Relaxed point defects in Bi2Se3O10 (C2/c)

Each is one defect in a periodic cell, named by the atoms that it adds and removes. Nearby atoms may have rearranged, and its site needn't be the most stable one. Unless it was free, the lattice is the bulk crystal's, which may come from another functional.

Sb in place of one Bi atom (Bi11O60SbSe18, charge +2), loosely relaxed in r2SCAN:
90
Lattice="-4.8414 3.7838 -7.4423 3.1583 -7.5676 -7.4482 -7.9997 -11.3514 0.0059" pbc="T T T"
O -8.239 -15.258 -13.246
Se -1.931 -4.333 -13.192
O -8.669 -12.503 -13.081
O -4.476 -8.426 -13.125
O -2.91 -3.044 -13.033
Bi -5.612 -10.118 -12.279
O -6.154 -13.567 -12.189
O -6.032 -5.824 -11.91
O -1.987 -5.317 -11.871
Se -9.184 -12.027 -11.47
O -8.064 -10.697 -11.285
O -6.532 -8.327 -11.215
Se -5.538 -6.965 -10.755
O 0.065 -7.015 -10.8
O -3.785 -9.701 -10.724
O -8.508 -13.22 -10.483
O -4.029 -1.855 -10.372
Bi -8.883 -8.871 -10.196
Bi -0.719 -5.009 -9.86
O -5.434 -3.934 -9.714
O -5.879 -14.061 -9.553
O -5.594 -11.196 -9.643
O -9.672 -10.725 -9.254
Se -4.123 -10.509 -9.309
O -6.413 -6.603 -9.309
Se -4.139 -2.989 -9.183
O -2.089 -6.597 -9.141
O -10.932 -8.306 -9.03
O -2.774 -3.883 -8.993
O -2.947 -11.611 -8.919
Bi -7.314 -12.626 -8.59
Bi 0.662 -8.635 -8.613
Bi -7.252 -4.711 -8.591
O -7.488 -1.656 -8.295
O -7.709 -9.155 -8.223
O -4.187 -9.503 -7.995
O 0.477 -5.802 -8.048
O 0.002 -3.283 -7.813
Se -2.623 0.284 -7.85
O -4.451 -2.37 -7.679
Se -2.739 -14.366 -7.643
O -0.125 -10.552 -7.627
Se -2.738 -6.991 -7.61
O -1.698 -1.149 -7.505
O -8.815 -6.792 -7.426
O -1.558 -8.233 -7.182
Se -6.964 -0.451 -7.195
Se -7.394 -7.97 -7.096
Se 1.08 -4.493 -7.13
O -5.408 2.344 -7.084
O -5.443 -13.116 -7.016
O -9.627 -4.327 -7.005
O -5.481 -5.479 -6.936
O -10.036 -10.03 -6.651
O -2.145 -13.172 -6.616
O -2.193 -5.748 -6.553
Sb -10.383 -6.067 -6.393
Bi -2.45 -10.153 -6.314
Bi -2.506 -2.818 -6.225
O -7.066 -11.352 -6.064
O -6.969 -3.614 -5.983
Se -5.694 -12.203 -5.653
O -7.845 -8.615 -5.61
O 0.27 -4.621 -5.634
O -3.642 -8.46 -5.474
Se -5.714 -4.605 -5.546
O -3.554 -1.022 -5.41
O -4.397 -11.253 -5.269
O -4.366 -3.759 -5.062
Bi -8.894 -10.434 -4.764
Bi -0.93 -6.284 -4.762
O -1.101 -1.964 -4.551
O -5.913 -13.142 -4.304
O -6.036 -5.511 -4.206
Se -4.319 -7.994 -3.985
O -1.729 -4.421 -3.872
Se -4.295 -0.618 -3.929
O -9.615 -8.518 -3.623
Se -8.569 -7.145 -3.575
O -3.189 -6.66 -3.634
Se -0.523 -3.148 -3.467
O -6.642 -10.01 -3.344
O -3.717 -9.13 -2.875
O -3.841 -1.866 -2.843
Bi -4.05 -4.811 -2.569
O -8.607 -11.094 -2.062
O -1.179 -2.691 -1.972
Se -7 -10.77 -1.934
O -5.049 -6.622 -1.654
O -6.74 -9.7 -0.619

Sb in place of one Bi atom (Bi11O60SbSe18, charge -2), loosely relaxed in r2SCAN:
90
Lattice="-4.8414 3.7838 -7.4423 3.1583 -7.5676 -7.4482 -7.9997 -11.3514 0.0059" pbc="T T T"
O -8.551 -12.281 -12.999
O -4.465 -8.516 -12.975
Se -2.423 -4.573 -13.042
O -1.223 -3.567 -12.517
O -6.105 -13.36 -12.067
Bi -5.626 -10.265 -11.914
O -5.927 -5.845 -11.905
O -2.646 -5.612 -11.771
Se -9.254 -11.833 -11.475
O -8.215 -10.464 -11.25
O -6.503 -8.332 -11.139
Se -5.449 -14.545 -10.984
O -0.03 -6.812 -11.036
Se -5.365 -6.998 -10.843
O -3.766 -2.064 -10.671
O -3.782 -10.1 -10.609
O -8.583 -12.948 -10.388
Bi -8.871 -8.628 -10.112
Bi -0.869 -4.981 -10.024
O -5.912 -11.12 -9.798
O -5.4 -3.824 -9.721
O -6.049 -14.061 -9.471
Se -4.007 -11.189 -9.278
O -6.032 -6.565 -9.305
Se -4.058 -2.952 -9.309
O -9.976 -10.413 -9.22
O -2.114 -6.644 -9.232
O -10.768 -7.672 -8.978
O -2.784 -3.92 -8.89
O -2.145 -11.13 -8.784
Bi -7.261 -12.352 -8.632
Bi -7.281 -4.908 -8.571
Bi 0.837 -8.715 -8.529
O 0.456 -5.648 -8.317
O -7.686 -9.22 -8.243
O -7.501 -1.633 -8.154
O -4.321 -17.15 -8.003
O -4.27 -10.204 -7.883
O -4.298 -2.042 -7.948
Se -2.732 -14.472 -7.677
Se -2.738 -7.148 -7.717
O -0.181 -3.179 -7.707
Se -2.732 0.543 -7.738
O -8.103 -6.724 -7.557
O -1.579 -8.417 -7.422
Se -7.021 -15.734 -7.255
O 0.155 -10.489 -7.34
O -1.656 -0.789 -7.341
Se -7.036 -8.063 -7.188
O -9.68 -4.525 -7.237
Se -6.867 -0.551 -6.986
O -5.201 2.233 -7.02
O -5.462 -13.064 -6.931
O -5.419 -5.528 -6.854
O -2.187 -13.315 -6.608
Bi -2.388 -10.414 -6.598
O -10.166 -9.653 -6.623
O -2.156 -5.955 -6.636
Sb -10.503 -6.185 -6.303
Bi -2.429 -2.649 -6.348
O -6.914 -11.101 -6.014
O 1.022 -7.554 -5.997
O -6.995 -3.687 -5.949
O -7.758 -8.429 -5.671
O 0.347 -4.81 -5.736
Se -5.668 -12.115 -5.589
O -3.514 -8.614 -5.535
Se -5.668 -4.575 -5.52
O -3.591 -0.945 -5.483
O -4.334 -3.645 -5.191
O -4.286 -11.316 -5.149
Bi -8.855 -10.167 -4.854
Bi -0.89 -6.484 -4.828
O -1.072 -2.069 -4.616
O -6.024 -12.977 -4.221
O -5.902 -5.427 -4.118
Se -4.195 -8.166 -4.048
O -1.596 -4.551 -3.895
Se -4.253 -0.605 -3.945
O -9.696 -8.325 -3.789
O -3.077 -6.903 -3.619
Se -0.487 -3.245 -3.518
O -6.967 -9.584 -3.265
O -3.696 -9.362 -2.895
O -3.54 -1.759 -2.93
Bi -3.948 -4.834 -2.484
O -8.546 -11.4 -2.322
O -1.164 -2.842 -1.999
Se -7.215 -10.499 -1.905
O -5.084 -6.591 -1.713

Sb in place of one Bi atom (Bi11O60SbSe18, charge -1, atomic moments summing to 0.8 μB), relaxed in r2SCAN:
90
Lattice="-4.8414 3.7838 -7.4423 3.1583 -7.5676 -7.4482 -7.9997 -11.3514 0.0059" pbc="T T T"
O -8.546 -12.31 -12.968
O -4.455 -8.51 -13.038
Se -2.453 -4.576 -13.024
O -1.196 -3.613 -12.548
O -6.103 -13.372 -12.06
Bi -5.616 -10.22 -12.081
O -5.942 -5.85 -11.957
O -2.702 -5.551 -11.706
Se -9.221 -11.872 -11.427
O -6.485 -8.335 -11.197
O -8.128 -10.547 -11.144
Se -5.444 -14.551 -10.983
O -0.042 -6.814 -11.043
Se -5.352 -7.009 -10.889
O -3.783 -2.054 -10.652
O -3.765 -9.895 -10.631
O -8.583 -13.027 -10.362
Bi -8.873 -8.689 -10.067
Bi -0.87 -4.964 -10.049
O -5.775 -11.193 -9.8
O -5.382 -3.857 -9.714
O -6.054 -14.09 -9.464
O -5.997 -6.579 -9.353
Se -4.034 -10.892 -9.278
Se -4.054 -2.962 -9.296
O -10.008 -10.434 -9.222
O -2.076 -6.64 -9.217
O -10.798 -7.73 -8.988
O -2.752 -3.902 -8.888
O -2.306 -11.249 -8.763
Bi -7.278 -12.421 -8.587
Bi -7.25 -4.951 -8.557
Bi 0.796 -8.704 -8.537
O -7.633 -9.31 -8.263
O 0.444 -5.572 -8.291
O -7.505 -1.674 -8.197
O -4.273 -17.152 -7.993
O -4.27 -9.907 -7.916
O -4.309 -2.07 -7.926
Se -2.716 -14.511 -7.654
Se -2.734 -7.092 -7.705
Se -2.74 0.523 -7.725
O -8.083 -6.811 -7.63
O -0.11 -3.08 -7.633
O 0.048 -10.534 -7.452
O -1.591 -8.379 -7.37
O -1.647 -0.801 -7.342
Se -6.993 -15.704 -7.219
Se -7.004 -8.125 -7.21
O -9.67 -4.553 -7.219
Se -6.896 -0.538 -7.077
O -5.379 -12.997 -7.008
O -5.293 2.156 -6.972
O -5.425 -5.565 -6.837
O -2.142 -13.365 -6.569
O -10.162 -9.665 -6.628
O -2.147 -5.902 -6.626
Bi -2.407 -10.294 -6.453
Sb -10.521 -6.22 -6.291
Bi -2.424 -2.656 -6.332
O -6.947 -11.191 -6.008
O 1.032 -7.496 -5.989
O -6.968 -3.683 -5.956
O -7.717 -8.477 -5.693
O 0.332 -4.759 -5.71
Se -5.638 -12.131 -5.615
O -3.546 -8.556 -5.503
Se -5.659 -4.596 -5.514
O -3.604 -0.967 -5.475
O -4.306 -11.258 -5.164
O -4.317 -3.689 -5.17
Bi -8.858 -10.179 -4.845
Bi -0.871 -6.438 -4.823
O -1.094 -2.045 -4.583
O -5.928 -13.072 -4.286
O -5.929 -5.424 -4.102
Se -4.233 -8.137 -4.004
Se -4.279 -0.596 -3.951
O -1.618 -4.53 -3.865
O -9.687 -8.331 -3.806
O -3.131 -6.841 -3.608
Se -0.501 -3.223 -3.495
O -6.946 -9.606 -3.266
O -3.683 -9.33 -2.892
O -3.617 -1.757 -2.899
Bi -3.96 -4.884 -2.53
O -8.581 -11.36 -2.297
O -1.169 -2.811 -1.976
Se -7.211 -10.509 -1.903
O -5.089 -6.619 -1.694

Sb in place of one Bi atom (Bi11O60SbSe18, charge +1, atomic moments summing to 0.8 μB), loosely relaxed in r2SCAN:
90
Lattice="-4.8414 3.7838 -7.4423 3.1583 -7.5676 -7.4482 -7.9997 -11.3514 0.0059" pbc="T T T"
O -4.457 -8.49 -13.123
Se -2.313 -4.533 -13.121
O -8.629 -12.289 -12.951
O -8.895 -15.025 -12.749
Bi -5.621 -10.15 -12.26
O -6.256 -13.484 -12.105
O -5.963 -5.807 -11.976
O -2.529 -5.405 -11.734
Se -9.217 -11.851 -11.345
O -6.487 -8.304 -11.295
O -8.047 -10.588 -11.083
Se -5.49 -14.628 -11.006
O 0.006 -6.867 -10.968
Se -5.403 -6.981 -10.88
O -3.798 -9.648 -10.681
O -3.823 -2.066 -10.622
O -8.608 -13.061 -10.337
Bi -8.829 -8.699 -10.05
Bi -0.806 -4.969 -9.996
O -5.401 -11.435 -9.712
O -5.385 -3.918 -9.706
O -6.107 -14.172 -9.497
O -6.162 -6.627 -9.385
Se -4.057 -10.55 -9.308
Se -4.069 -3 -9.275
O -9.935 -10.458 -9.212
O -2.03 -6.624 -9.191
O -2.754 -11.494 -8.912
O -10.738 -7.785 -8.908
O -2.743 -3.913 -8.887
Bi 0.719 -8.701 -8.585
Bi -7.279 -12.51 -8.523
Bi -7.274 -4.925 -8.538
O -7.535 -1.69 -8.267
O -7.584 -9.259 -8.246
O 0.478 -5.576 -8.225
O -4.277 -9.626 -7.952
O -4.198 -17.255 -7.875
O -4.331 -2.127 -7.892
Se -2.761 -14.468 -7.697
Se -2.708 -7.013 -7.666
Se -2.695 0.471 -7.737
O -0.063 -10.553 -7.55
O -0.068 -3.07 -7.613
O -8.162 -6.762 -7.508
O -1.605 -0.862 -7.368
O -1.573 -8.308 -7.284
Se -6.947 -15.708 -7.172
O -9.731 -4.528 -7.209
Se -6.938 -0.51 -7.192
Se -7.042 -8.074 -7.143
O -5.386 -13.081 -6.96
O -5.386 -5.486 -6.951
O -5.287 2.114 -7.024
O -2.136 -13.334 -6.61
O -10.132 -9.733 -6.613
O -2.117 -5.816 -6.602
Bi -2.417 -10.189 -6.329
Sb -10.639 -6.136 -6.296
Bi -2.44 -2.698 -6.327
O -6.972 -11.272 -6.026
O 1.245 -7.332 -5.993
O -6.977 -3.7 -5.978
O -7.732 -8.538 -5.652
O 0.348 -4.708 -5.665
Se -5.639 -12.168 -5.597
Se -5.648 -4.608 -5.572
O -3.592 -8.505 -5.48
O -3.55 -0.965 -5.46
O -4.33 -11.238 -5.198
O -4.335 -3.685 -5.148
Bi -8.864 -10.276 -4.842
Bi -0.812 -6.417 -4.822
O -1.119 -2.062 -4.558
O -5.895 -13.063 -4.229
O -5.907 -5.518 -4.215
Se -4.29 -8.1 -3.977
Se -4.283 -0.575 -3.968
O -1.657 -4.558 -3.86
O -9.665 -8.444 -3.77
O -3.168 -6.789 -3.601
Se -0.541 -3.238 -3.471
O -6.899 -9.611 -3.164
O -3.716 -9.284 -2.891
O -3.748 -1.778 -2.876
Bi -3.975 -4.913 -2.629
O -8.533 -11.392 -2.236
O -1.26 -2.83 -1.978
Se -7.149 -10.576 -1.854
O -5.105 -6.637 -1.713

Sb in place of one Bi atom (Bi23O120SbSe36), relaxed in r2SCAN:
180
Lattice="-4.8414 11.3514 -7.4423 -4.8414 -11.3514 -7.4423 -15.9993 0 0.0118" pbc="T T T"
Sb -23.332 1.328 -13.704
O -11.807 0.115 -13.437
O -20.508 -0.943 -13.112
Se -10.472 -0.777 -13.013
O -16.435 -0.947 -12.914
O -8.474 2.841 -12.927
O -9.18 0.161 -12.58
Bi -21.677 -2.632 -12.278
Bi -13.68 1.149 -12.27
O -13.973 -2.053 -11.988
O -22.089 1.749 -12.019
O -10.731 -1.7 -11.658
O -18.738 2.074 -11.654
Se -9.132 -4.336 -11.424
Se -17.137 -0.547 -11.41
Se -9.162 3.251 -11.387
O -14.506 -4.549 -11.283
O -22.514 -0.779 -11.265
O -14.504 3.02 -11.286
O -8.024 -3.021 -11.041
O -16.025 0.768 -11.033
O -8.04 4.551 -11.045
Se -13.39 -3.236 -10.906
Se -21.442 0.56 -10.944
Se -13.389 4.331 -10.907
O -11.797 -5.853 -10.668
O -19.793 -2.055 -10.653
O -11.794 1.721 -10.664
O -19.798 5.496 -10.656
O -8.551 -5.515 -10.335
O -16.551 -1.729 -10.327
O -8.584 2.07 -10.321
O -16.545 5.835 -10.332
Bi -8.855 -1.151 -10.063
Bi -16.842 -4.929 -10.044
Bi -16.842 2.636 -10.048
Bi -8.851 6.441 -10.047
O -13.371 -7.668 -9.712
O -21.369 -3.883 -9.7
O -13.371 -0.096 -9.71
O -21.379 3.68 -9.712
O -13.368 7.466 -9.707
O -22.087 -6.619 -9.394
O -14.092 -2.834 -9.403
O -22.111 0.966 -9.43
O -14.084 4.731 -9.401
Se -12.052 -6.753 -9.301
Se -20.052 -2.963 -9.294
Se -12.051 0.818 -9.299
Se -20.057 4.591 -9.292
Se -12.051 8.385 -9.3
O -18.001 -6.638 -9.153
O -10.018 -2.842 -9.199
O -18.011 0.947 -9.19
O -10.013 4.734 -9.199
O -17.997 8.489 -9.197
O -10.733 -7.668 -8.889
O -18.734 -3.885 -8.883
O -10.733 -0.098 -8.886
O -18.738 3.676 -8.885
O -10.729 7.47 -8.887
Bi -7.258 -4.927 -8.553
Bi -15.246 -8.732 -8.544
Bi -15.258 -1.139 -8.543
Bi -7.258 2.645 -8.529
Bi -15.264 6.416 -8.544
O -7.553 -9.295 -8.27
O -15.553 -5.507 -8.258
O -7.556 -1.731 -8.273
O -15.548 2.048 -8.268
O -7.554 5.846 -8.272
O -15.55 9.625 -8.258
O -20.273 -9.606 -7.954
O -12.306 -5.848 -7.937
O -20.306 -2.064 -7.926
O -12.307 1.723 -7.935
O -20.318 5.488 -7.926
O -12.303 9.288 -7.936
Se -10.714 -10.803 -7.691
Se -18.74 -6.986 -7.66
Se -10.715 -3.241 -7.691
Se -18.712 0.55 -7.684
Se -10.715 4.33 -7.692
Se -18.711 8.09 -7.695
O -16.061 -10.578 -7.566
O -8.083 -6.799 -7.573
O -16.082 -3.012 -7.563
O -8.082 0.769 -7.574
O -16.081 4.54 -7.571
O -8.08 8.34 -7.569
O -9.598 -4.552 -7.312
O -17.599 -0.763 -7.303
O -9.602 3.019 -7.311
O -17.601 6.764 -7.33
O -9.601 10.589 -7.308
O -17.651 -8.332 -7.219
Se -6.97 -8.111 -7.19
Se -14.966 -4.321 -7.183
Se -6.972 -0.549 -7.195
Se -14.965 3.232 -7.186
Se -6.97 7.028 -7.186
Se -14.966 10.81 -7.177
O -13.371 -1.715 -6.952
O -13.37 -9.274 -6.94
O -5.376 -5.501 -6.934
O -5.386 2.068 -6.948
O -13.377 5.841 -6.931
O -5.369 9.668 -6.934
O -10.131 -9.619 -6.61
O -18.147 -5.811 -6.585
O -10.132 -2.056 -6.612
O -18.131 1.732 -6.603
O -10.134 5.514 -6.612
O -18.124 9.258 -6.614
Bi -10.422 -6.42 -6.33
Bi -18.426 -2.631 -6.325
Bi -10.429 1.144 -6.33
Bi -18.416 4.912 -6.323
Bi -10.424 8.718 -6.331
O -14.955 -7.463 -5.986
O -6.951 -3.678 -5.988
O -14.948 0.095 -5.99
O -6.956 3.883 -5.996
O -14.95 7.662 -5.983
O -7.669 -8.509 -5.683
O -15.665 -4.719 -5.674
O -7.669 -0.944 -5.688
O -15.668 2.836 -5.682
O -7.673 6.623 -5.684
Se -13.632 -8.375 -5.575
Se -5.633 -4.591 -5.574
Se -13.627 -0.821 -5.581
Se -5.637 2.968 -5.579
Se -13.631 6.748 -5.569
O -11.591 -4.731 -5.476
O -3.593 -0.944 -5.474
O -11.593 2.837 -5.468
O -3.586 6.608 -5.483
O -12.313 -7.461 -5.161
O -4.313 -3.677 -5.163
O -12.31 0.098 -5.17
O -4.318 3.881 -5.17
O -12.311 7.664 -5.161
Bi -16.821 -6.402 -4.813
Bi -8.843 -2.635 -4.825
Bi -16.83 1.145 -4.812
Bi -8.842 4.933 -4.824
O -9.128 1.732 -4.553
O -9.129 -5.837 -4.547
O -17.13 -2.048 -4.537
O -17.127 5.509 -4.543
O -5.89 -5.493 -4.208
O -13.882 -1.731 -4.223
O -5.895 2.065 -4.216
O -13.886 5.851 -4.199
Se -12.286 -4.328 -3.968
Se -4.292 -0.545 -3.967
Se -12.296 3.235 -3.963
O -17.658 -4.544 -3.826
O -9.657 -0.762 -3.848
O -17.662 3.018 -3.838
O -11.172 -3.019 -3.591
O -3.183 0.772 -3.594
O -11.186 4.552 -3.582
Se -16.545 -3.226 -3.451
Se -8.538 0.548 -3.475
Se -16.546 4.327 -3.457
O -6.949 -2.068 -3.224
O -14.959 1.717 -3.234
O -3.704 -1.723 -2.883
O -11.715 2.051 -2.882
Bi -12.011 -1.149 -2.592
Bi -4.002 2.639 -2.611
O -16.555 -0.064 -2.256
O -9.232 0.951 -1.968
O -17.242 -2.823 -1.946
Se -15.198 0.813 -1.863
O -5.172 0.948 -1.754
O -13.913 -0.151 -1.504
Bi -2.406 -1.129 -1.097

Sn in place of one Bi atom (Bi11O60Se18Sn, charge +3), loosely relaxed in r2SCAN:
90
Lattice="-4.8414 3.7838 -7.4423 3.1583 -7.5676 -7.4482 -7.9997 -11.3514 0.0059" pbc="T T T"
O -7.307 -11.67 -13.872
O -8.518 -12.264 -13.223
O -4.278 -8.555 -13.173
Se -2.202 -4.521 -13.127
O -8.607 -15.288 -12.892
Bi -5.616 -10.056 -12.269
O -6.311 -13.674 -12.095
O -5.781 -5.682 -11.957
O -2.41 -5.423 -11.765
O -8.057 -10.348 -11.319
O -6.44 -8.136 -11.311
Se -9.23 -11.583 -11.139
Se -5.473 -14.703 -10.973
O -0.021 -6.969 -10.86
Se -5.329 -6.857 -10.809
O -3.77 -9.794 -10.741
O -3.783 -1.83 -10.503
O -8.468 -12.875 -10.426
Bi -8.753 -8.44 -10.198
Bi -0.799 -5.043 -9.907
O -5.354 -3.752 -9.843
O -5.654 -11.175 -9.655
O -5.952 -14.094 -9.469
Se -4.089 -10.696 -9.382
O -9.547 -10.594 -9.365
O -6.142 -6.438 -9.366
O -3.068 -12.011 -9.268
Se -4.041 -2.872 -9.255
O -2.14 -6.616 -9.119
O -10.854 -8.231 -9.036
O -2.755 -3.836 -8.91
Bi -7.14 -4.564 -8.773
Bi 0.65 -8.709 -8.635
Bi -7.261 -12.587 -8.478
O -7.627 -8.905 -8.256
O -7.405 -1.727 -8.336
O 0.428 -5.741 -8.125
O -3.942 -9.8 -8.006
Se -2.602 0.358 -7.941
O -0.056 -3.222 -7.76
O -4.416 -2.14 -7.819
Se -2.922 -13.96 -7.699
O -0.131 -10.626 -7.619
Se -2.74 -7.033 -7.577
O -1.697 -1.061 -7.555
O -8.863 -6.684 -7.432
Se -6.891 -0.485 -7.26
Se -6.936 -15.794 -7.202
O -5.29 -5.125 -7.168
O -1.513 -8.241 -7.146
O -5.418 2.16 -7.06
Se -7.45 -7.768 -7.038
O -5.434 -13.072 -6.896
O -10.03 -9.929 -6.78
O -2.123 -12.902 -6.672
O -2.209 -5.799 -6.514
Sn -10.543 -6.366 -6.346
Bi -2.584 -2.767 -6.284
Bi -2.293 -10.188 -6.242
O -7.037 -11.248 -6.01
O 1.579 -7.058 -5.779
O -7.192 -4.042 -5.775
O 0.343 -4.639 -5.667
O -7.969 -8.519 -5.622
Se -5.645 -4.633 -5.63
Se -5.705 -12.134 -5.549
O -3.516 -0.931 -5.452
O -3.62 -8.544 -5.418
O -4.373 -11.221 -5.169
O -4.537 -3.518 -5.076
Bi -0.713 -6.391 -4.904
Bi -8.934 -10.38 -4.767
O -1.183 -2.063 -4.577
O -5.558 -5.84 -4.499
O -5.957 -13.027 -4.185
Se -4.326 -0.63 -3.973
Se -4.316 -8.246 -3.913
O -1.721 -4.587 -3.892
O -9.615 -8.569 -3.543
Se -0.595 -3.241 -3.501
O -6.74 -9.937 -3.3
O -3.099 -7.027 -3.336
O -3.693 -9.452 -2.87
O -3.821 -1.859 -2.891
Bi -3.888 -5.022 -2.681
O -8.61 -11.315 -2.195
O -1.289 -2.823 -2.004
Se -7.067 -10.796 -1.934
O -4.933 -6.81 -1.407
O -6.979 -9.829 -0.543

Sn in place of one Bi atom (Bi11O60Se18Sn, atomic moments summing to 0.8 μB), relaxed in r2SCAN:
90
Lattice="-4.8414 3.7838 -7.4423 3.1583 -7.5676 -7.4482 -7.9997 -11.3514 0.0059" pbc="T T T"
O -4.452 -8.518 -13.147
Se -2.384 -4.554 -13.064
O -8.658 -12.29 -12.937
O -8.957 -15.101 -12.726
Bi -5.675 -10.17 -12.298
O -6.148 -13.457 -12.035
O -5.958 -5.81 -12.011
O -2.652 -5.399 -11.663
Se -9.212 -11.838 -11.379
O -6.49 -8.298 -11.325
O -8.042 -10.55 -11.107
Se -5.452 -14.595 -10.952
O -0.02 -6.835 -11.013
Se -5.391 -6.987 -10.914
O -3.799 -9.645 -10.698
O -3.828 -2.032 -10.61
O -8.579 -13.044 -10.352
Bi -8.832 -8.695 -10.043
Bi -0.813 -4.949 -10.035
O -5.418 -11.413 -9.718
O -5.349 -3.936 -9.733
O -6.106 -14.173 -9.433
O -6.123 -6.616 -9.416
Se -4.064 -10.541 -9.328
Se -4.064 -2.992 -9.28
O -9.885 -10.467 -9.198
O -2.031 -6.612 -9.186
O -2.774 -11.507 -8.938
O -10.794 -7.85 -8.92
O -2.712 -3.867 -8.89
Bi 0.731 -8.711 -8.564
Bi -7.296 -12.506 -8.549
Bi -7.268 -4.925 -8.543
O -7.548 -9.253 -8.255
O -7.525 -1.73 -8.288
O 0.444 -5.555 -8.232
O -4.184 -17.204 -7.956
O -4.266 -9.617 -7.968
O -4.358 -2.146 -7.886
Se -2.727 -14.503 -7.685
Se -2.71 -7.014 -7.671
Se -2.684 0.488 -7.737
O -0.091 -10.596 -7.598
O -0.084 -3.053 -7.6
O -8.099 -6.76 -7.543
O -1.627 -0.871 -7.373
O -1.579 -8.309 -7.277
Se -6.962 -15.695 -7.181
Se -6.999 -8.075 -7.151
O -9.656 -4.465 -7.18
Se -6.947 -0.534 -7.216
O -5.345 -5.461 -6.975
O -5.407 -13.093 -6.933
O -5.408 2.045 -6.949
O -2.139 -13.3 -6.628
O -10.112 -9.731 -6.614
O -2.132 -5.82 -6.593
Bi -2.43 -10.205 -6.341
Sn -10.576 -6.198 -6.28
Bi -2.442 -2.692 -6.327
O -6.953 -11.235 -6.015
O 1.2 -7.323 -5.983
O -6.981 -3.729 -5.977
O -7.709 -8.509 -5.658
O 0.327 -4.695 -5.671
Se -5.645 -12.163 -5.585
Se -5.636 -4.611 -5.583
O -3.618 -8.529 -5.479
O -3.577 -0.967 -5.472
O -4.314 -11.257 -5.195
O -4.344 -3.671 -5.137
Bi -8.829 -10.233 -4.816
Bi -0.806 -6.412 -4.827
O -1.129 -2.058 -4.559
O -5.915 -13.037 -4.206
O -5.876 -5.557 -4.246
Se -4.3 -8.116 -3.97
Se -4.294 -0.566 -3.977
O -1.659 -4.553 -3.851
O -9.64 -8.418 -3.745
O -3.167 -6.812 -3.599
Se -0.541 -3.235 -3.477
O -6.87 -9.703 -3.235
O -3.719 -9.301 -2.886
O -3.732 -1.751 -2.881
Bi -3.99 -4.938 -2.625
O -8.575 -11.373 -2.238
O -1.235 -2.821 -1.972
Se -7.163 -10.586 -1.867
O -5.12 -6.642 -1.733

Sn in place of one Bi atom (Bi11O60Se18Sn, charge +2, atomic moments summing to 0.9 μB), loosely relaxed in r2SCAN:
90
Lattice="-4.8414 3.7838 -7.4423 3.1583 -7.5676 -7.4482 -7.9997 -11.3514 0.0059" pbc="T T T"
O -8.34 -15.268 -13.166
Se -1.992 -4.346 -13.164
O -8.68 -12.414 -13.059
O -4.49 -8.423 -13.117
O -2.997 -3.067 -13.066
Bi -5.629 -10.128 -12.302
O -6.105 -13.591 -12.134
O -6.072 -5.837 -11.899
O -2.118 -5.313 -11.826
Se -9.213 -11.998 -11.489
O -8.09 -10.659 -11.218
O -6.536 -8.346 -11.215
Se -5.549 -6.973 -10.755
O 0.07 -6.971 -10.846
O -3.787 -9.672 -10.723
O -8.529 -13.193 -10.49
O -4.05 -1.879 -10.395
Bi -8.876 -8.756 -10.304
Bi -0.743 -4.975 -9.909
O -5.548 -11.228 -9.662
O -5.412 -3.978 -9.654
O -5.852 -14.097 -9.515
O -9.781 -10.623 -9.262
Se -4.109 -10.484 -9.311
O -6.445 -6.648 -9.315
O -2.081 -6.571 -9.164
Se -4.144 -2.994 -9.18
O -10.879 -8.211 -9.03
O -2.742 -3.833 -8.963
O -2.89 -11.526 -8.886
Bi -7.266 -12.63 -8.652
Bi 0.667 -8.636 -8.584
Bi -7.326 -4.78 -8.548
O -7.813 -9.222 -8.262
O -7.505 -1.647 -8.28
O 0.472 -5.766 -8.089
O -4.232 -9.49 -7.988
O -0.003 -3.239 -7.818
Se -2.567 0.348 -7.806
O -4.418 -2.312 -7.692
Se -2.72 -14.395 -7.644
O -0.129 -10.536 -7.605
Se -2.732 -6.963 -7.63
O -1.661 -1.075 -7.484
O -8.611 -6.735 -7.449
Se -6.923 -15.818 -7.158
O -1.565 -8.225 -7.222
Se -6.973 -0.447 -7.185
Se -7.4 -8.028 -7.15
O -9.59 -4.316 -7.051
O -5.447 2.315 -7.064
O -5.457 -13.085 -7.033
O -5.54 -5.562 -6.885
O -2.151 -13.177 -6.612
O -10.026 -9.909 -6.64
O -2.173 -5.737 -6.569
Sn -10.376 -6.098 -6.38
Bi -2.448 -10.136 -6.345
Bi -2.497 -2.813 -6.246
O -7.057 -11.286 -6.056
O -6.956 -3.604 -5.999
Se -5.705 -12.168 -5.676
O -7.944 -8.586 -5.663
O 0.264 -4.599 -5.664
O -3.642 -8.458 -5.478
Se -5.722 -4.609 -5.539
O -3.523 -0.995 -5.433
O -4.383 -11.251 -5.276
O -4.345 -3.775 -5.114
Bi -0.885 -6.28 -4.771
Bi -8.889 -10.443 -4.634
O -1.101 -1.959 -4.544
O -5.915 -13.099 -4.314
O -6.036 -5.446 -4.153
Se -4.319 -7.978 -3.997
Se -4.278 -0.601 -3.95
O -1.718 -4.423 -3.88
O -9.583 -8.523 -3.612
Se -8.528 -7.136 -3.57
O -3.178 -6.666 -3.639
Se -0.528 -3.146 -3.463
O -6.711 -9.974 -3.364
O -3.763 -9.131 -2.874
O -3.813 -1.839 -2.868
Bi -4.044 -4.82 -2.576
O -8.603 -11.143 -2.106
O -1.192 -2.705 -1.964
Se -7.015 -10.721 -1.921
O -5.071 -6.597 -1.675
O -6.801 -9.67 -0.626
